Relaxed point defects in Sr2BeN2 (I4/mmm)

Each is one defect in a periodic cell, named by the atoms that it adds and removes. Nearby atoms may have rearranged, and its site needn't be the most stable one. Unless it was free, the lattice is the bulk crystal's, which may come from another functional.

Na in place of one Sr atom (Be12N24NaSr23, charge -1), relaxed in r2SCAN:
60
Lattice="7.63 -7.63 0 9.5375 1.9075 -5.9176 9.5375 1.9075 5.9176" pbc="T T T"
N 9.534 1.904 -4.509
N 13.348 -1.909 -4.396
Sr 15.314 -3.855 -4.093
Sr 11.4 0.049 -4.081
Sr 9.533 -5.731 -1.814
Sr 13.402 -5.728 -1.779
Na 17.163 -5.72 -1.839
Sr 17.161 -1.962 -1.781
Sr 5.722 -1.9 -1.795
Sr 9.54 -1.855 -1.781
Sr 13.353 -1.91 -1.812
Sr 20.984 -1.908 -1.799
Sr 13.306 1.911 -1.788
Sr 17.172 1.911 -1.806
N 7.633 -3.82 -1.52
N 11.439 -3.82 -1.539
N 15.224 -3.772 -1.539
N 19.124 -3.764 -1.534
N 22.903 -3.809 -1.521
N 3.809 0.001 -1.522
N 7.589 -0.05 -1.537
N 11.486 -0.038 -1.543
N 15.271 0.007 -1.538
N 19.076 0.006 -1.518
Be 7.631 -3.822 0.015
Be 11.432 -3.823 -0.004
Be 15.261 -3.813 -0.009
Be 19.083 -3.806 -0.005
Be 22.899 -3.815 0.015
Be 3.808 0.002 0.013
Be 7.624 -0.01 -0.008
Be 11.444 -0.001 -0.012
Be 15.274 0.01 -0.002
Be 19.073 0.008 0.017
N 11.433 -3.822 1.533
N 15.253 -3.813 1.53
N 19.084 -3.804 1.533
N 7.62 -0.011 1.531
N 11.447 -0.005 1.526
N 15.267 0.006 1.534
N 7.631 -3.815 1.552
N 22.892 -3.818 1.552
N 3.808 -0.002 1.551
N 19.07 0.001 1.554
Sr 17.173 -5.72 1.678
Sr 9.488 -5.772 1.84
Sr 13.339 -5.736 1.817
Sr 5.719 -1.912 1.813
Sr 9.533 -1.912 1.812
Sr 13.355 -1.905 1.778
Sr 17.172 -1.9 1.811
Sr 20.993 -1.903 1.812
Sr 13.36 1.918 1.82
Sr 17.214 1.957 1.841
Sr 15.277 -3.826 4.101
Sr 11.431 0.009 4.101
N 17.169 -5.72 4.264
N 13.358 -1.907 4.366
Be 9.538 1.907 5.801
Be 13.352 -1.908 5.904

Na in place of one Sr atom (Be12N24NaSr23, charge +1), loosely relaxed in r2SCAN:
60
Lattice="7.63 -7.63 0 9.5375 1.9075 -5.9176 9.5375 1.9075 5.9176" pbc="T T T"
Be 13.316 -1.888 -5.896
N 17.168 -5.703 -4.564
N 13.31 -1.88 -4.358
Sr 15.305 -3.843 -4.145
Sr 7.801 0.047 -3.992
Sr 11.287 0.071 -3.999
Na 17.174 -5.358 -1.862
Sr 9.542 -2.245 -1.891
Sr 9.544 -5.81 -1.803
Sr 13.357 -5.648 -1.787
Sr 5.64 -2.051 -1.764
Sr 13.427 -1.991 -1.81
Sr 17.165 -1.914 -1.783
Sr 20.981 -1.884 -1.827
Sr 17.177 1.906 -1.822
Sr 13.382 2.043 -1.746
N 11.532 -3.863 -1.558
N 15.207 -3.758 -1.572
N 19.056 0.022 -1.588
N 7.59 -3.871 -1.513
N 22.882 -3.83 -1.505
N 19.116 -3.737 -1.516
N 3.949 -0.013 -1.454
N 15.125 0.028 -1.455
N 8.721 0.081 -1.399
N 10.353 0.083 -1.404
Be 19.068 0.005 -0.05
Be 11.474 -3.852 -0.018
Be 7.599 -3.847 0.025
Be 15.249 -3.81 -0.038
Be 19.092 -3.792 0.016
Be 22.933 -3.85 0.036
Be 8.044 0.02 0.01
Be 11.029 0.026 0.006
Be 3.835 -0.027 0.086
Be 15.243 0.035 0.083
N 7.581 -0.014 1.447
N 11.484 -0.006 1.446
N 11.438 -3.833 1.51
N 15.241 -3.811 1.496
N 19.076 -0.02 1.482
N 22.943 -3.855 1.576
N 7.61 -3.812 1.56
N 19.104 -3.813 1.557
N 3.769 -0.016 1.628
N 15.302 0.012 1.627
Sr 17.175 -5.655 1.654
Sr 21.028 -1.937 1.724
Sr 9.505 -5.759 1.82
Sr 13.347 -5.735 1.789
Sr 9.516 -1.974 1.77
Sr 5.672 -1.902 1.841
Sr 13.335 -1.909 1.765
Sr 17.136 -1.916 1.768
Sr 13.41 1.885 1.841
Sr 15.248 -3.856 4.084
Sr 11.417 -0.021 4.09
N 9.547 1.887 4.214
N 13.352 -1.901 4.394
Be 9.536 1.903 5.752

Na in place of one Sr atom (Be12N24NaSr23, atomic moments summing to 0.3 μB), loosely relaxed in r2SCAN:
60
Lattice="7.63 -7.63 0 9.5375 1.9075 -5.9176 9.5375 1.9075 5.9176" pbc="T T T"
Be 13.307 -1.91 -5.887
N 17.112 -5.728 -4.494
N 13.283 -1.878 -4.351
Sr 15.264 -3.852 -4.111
Sr 11.288 0.06 -4.057
Sr 9.53 -2.092 -1.863
Sr 20.939 -1.911 -1.867
Sr 17.142 1.909 -1.907
Sr 9.483 -5.779 -1.834
Sr 13.276 -5.635 -1.829
Na 17.213 -5.515 -1.842
Sr 5.594 -2.012 -1.808
Sr 13.311 -1.933 -1.802
Sr 17.126 -1.924 -1.819
Sr 13.282 1.973 -1.764
N 11.415 -3.844 -1.597
N 15.138 -3.778 -1.56
N 19.07 -3.751 -1.551
N 22.839 -3.839 -1.569
N 19.01 0.005 -1.574
N 7.575 -3.813 -1.547
N 3.863 0.015 -1.482
N 15.127 0.017 -1.539
N 10.995 0.013 -1.43
N 9.706 0.065 -0.489
Be 11.412 -3.844 -0.057
Be 7.581 -3.821 -0.007
Be 15.22 -3.828 -0.028
Be 19.053 -3.794 -0.02
Be 22.868 -3.824 -0.032
Be 8.175 0.025 -0.041
Be 15.218 0.014 -0.004
Be 19.021 0.009 -0.041
Be 3.786 -0.005 0.053
Be 11.182 0.005 0.197
N 7.569 0 1.404
N 7.584 -3.82 1.528
N 11.42 -3.829 1.469
N 15.247 -3.823 1.509
N 19.074 -3.807 1.518
N 22.89 -3.82 1.508
N 15.296 0.011 1.535
N 19.025 0.017 1.496
N 3.733 -0.013 1.591
Sr 13.339 -5.756 1.74
Sr 17.186 -5.708 1.652
Sr 9.522 -1.908 1.735
Sr 20.964 -1.904 1.721
N 11.63 -0.015 1.683
Sr 17.176 1.942 1.673
Sr 9.461 -5.748 1.801
Sr 5.672 -1.887 1.769
Sr 13.333 -1.924 1.785
Sr 17.129 -1.928 1.765
Sr 13.358 1.89 1.823
Sr 15.233 -3.869 4.087
Sr 11.404 -0.011 4.153
N 9.498 1.897 4.279
N 13.338 -1.937 4.41
Be 17.119 -5.729 5.815
